Relaxed structures from a DFT study of Co substituting for Mo at the (112)[1-10] symmetric tilt grain boundary in C11b MoSi2

They can include metastable forms and reference structures, such as a clean host or a free molecule. Learned potentials proposed many of the starting structures, and made any amorphous part.

A bicrystal and its third vector (CoMo55Si112), relaxed in r2SCAN:
168
Lattice="9.056 0 0 4.528 9.0347 0.0084 0 0.0263 28.1832" pbc="T T T"
Mo 1.132 0.517 0
Mo 5.66 0.517 0
Si 3.396 4.017 1.128
Si 7.924 4.017 1.128
Si 7.924 8.533 1.129
Si 12.452 8.533 1.129
Si 5.66 2.735 1.343
Si 10.188 2.735 1.341
Si 5.66 7.253 1.343
Si 10.188 7.253 1.344
Mo 3.396 1.693 2.2
Mo 7.924 1.693 2.2
Mo 3.396 6.21 2.201
Mo 7.924 6.21 2.201
Si 1.132 0.56 2.743
Si 5.66 0.56 2.745
Si 5.66 5.078 2.745
Si 10.188 5.079 2.745
Si 3.396 3.958 3.555
Si 7.923 3.958 3.555
Si 7.924 8.473 3.555
Si 12.451 8.473 3.555
Mo 5.66 2.823 4.092
Mo 10.188 2.822 4.091
Mo 5.66 7.34 4.09
Mo 10.188 7.34 4.091
Si 3.397 1.703 4.74
Si 7.923 1.703 4.74
Si 3.395 6.221 4.743
Si 7.924 6.221 4.743
Si 1.131 0.55 5.407
Si 5.659 0.554 5.413
Si 5.659 5.071 5.411
Si 10.187 5.071 5.41
Mo 3.395 3.958 6.088
Mo 7.924 3.958 6.088
Mo 7.926 8.473 6.09
Mo 12.449 8.472 6.09
Si 5.659 2.839 6.705
Si 10.187 2.836 6.694
Si 5.659 7.352 6.702
Si 10.187 7.356 6.706
Si 3.397 1.688 7.39
Si 7.922 1.688 7.39
Si 3.397 6.204 7.398
Si 7.921 6.204 7.398
Mo 1.131 0.569 8.005
Mo 5.659 0.57 8.019
Mo 5.659 5.089 8.016
Mo 10.187 5.081 8.027
Si 3.398 3.969 8.691
Si 7.92 3.969 8.691
Si 7.924 8.487 8.689
Si 12.45 8.487 8.689
Si 10.187 2.803 9.308
Si 5.659 2.828 9.36
Si 5.659 7.337 9.365
Si 10.187 7.348 9.369
Mo 3.387 1.71 10.002
Mo 7.932 1.71 10.002
Mo 3.386 6.207 10.017
Mo 7.932 6.207 10.017
Si 1.131 0.577 10.516
Si 10.187 5.09 10.537
Si 5.659 0.572 10.551
Si 5.659 5.092 10.555
Si 3.35 3.946 11.381
Si 7.968 3.946 11.381
Si 7.927 8.492 11.361
Si 12.447 8.492 11.361
Co 10.188 2.723 11.644
Mo 5.659 2.847 11.9
Mo 10.187 7.326 11.9
Mo 5.659 7.404 11.905
Si 3.378 1.841 12.743
Si 7.94 1.841 12.743
Si 3.389 6.313 12.776
Si 7.93 6.313 12.776
Si 1.131 0.618 12.922
Si 10.187 4.744 12.899
Si 5.659 0.506 12.957
Si 5.659 5.059 12.965
Mo 3.504 4.074 14.122
Mo 7.814 4.073 14.122
Mo 7.913 8.572 14.078
Mo 12.461 8.572 14.078
Si 1.131 0.556 15.198
Si 5.659 0.56 15.217
Si 5.659 5.053 15.242
Si 10.187 5.07 15.16
Si 3.405 1.84 15.43
Si 7.913 1.84 15.43
Si 3.395 6.348 15.422
Si 7.923 6.347 15.422
Mo 5.659 2.856 16.316
Mo 10.187 2.874 16.279
Mo 5.659 7.4 16.283
Mo 10.187 7.388 16.264
Si 3.399 4.009 16.832
Si 7.919 4.009 16.832
Si 7.922 8.524 16.826
Si 12.452 8.524 16.826
Si 1.131 0.612 17.631
Si 5.659 0.61 17.64
Si 5.659 5.13 17.648
Si 10.187 5.126 17.622
Mo 3.394 1.744 18.179
Mo 7.925 1.744 18.18
Mo 3.393 6.265 18.176
Mo 7.925 6.265 18.176
Si 5.659 2.864 18.84
Si 10.187 2.865 18.82
Si 5.659 7.386 18.825
Si 10.187 7.381 18.817
Si 3.394 4.017 19.494
Si 7.925 4.017 19.494
Si 7.923 8.533 19.492
Si 12.452 8.533 19.492
Mo 1.131 0.613 20.173
Mo 5.66 0.613 20.172
Mo 5.659 5.132 20.175
Mo 10.187 5.13 20.167
Si 3.394 1.735 20.786
Si 7.925 1.735 20.786
Si 3.394 6.253 20.784
Si 7.924 6.253 20.785
Si 5.66 2.883 21.482
Si 10.187 2.884 21.477
Si 5.66 7.401 21.479
Si 10.188 7.399 21.477
Mo 3.395 4.004 22.096
Mo 7.924 4.004 22.096
Mo 7.924 8.521 22.096
Mo 12.451 8.521 22.096
Si 1.132 0.602 22.77
Si 5.66 0.602 22.771
Si 5.66 5.12 22.772
Si 10.188 5.119 22.769
Si 3.396 1.752 23.439
Si 7.924 1.752 23.439
Si 3.395 6.269 23.439
Si 7.924 6.269 23.439
Mo 5.66 2.871 24.094
Mo 10.188 2.872 24.093
Mo 5.66 7.389 24.093
Mo 10.188 7.389 24.092
Si 3.396 4.007 24.627
Si 7.924 4.007 24.627
Si 7.924 8.524 24.627
Si 12.452 8.524 24.627
Si 1.132 0.61 25.436
Si 5.66 0.61 25.436
Si 5.66 5.128 25.437
Si 10.188 5.128 25.436
Mo 3.396 1.744 25.983
Mo 7.924 1.744 25.983
Mo 3.396 6.262 25.983
Mo 7.924 6.262 25.983
Si 5.66 2.787 26.84
Si 10.188 2.787 26.839
Si 5.66 7.304 26.84
Si 10.188 7.304 26.84
Si 3.396 4.066 27.052
Si 7.924 4.066 27.052
Si 7.924 8.584 27.053
Si 12.452 8.584 27.053
Mo 5.66 5.061 28.184
Mo 10.188 5.06 28.184
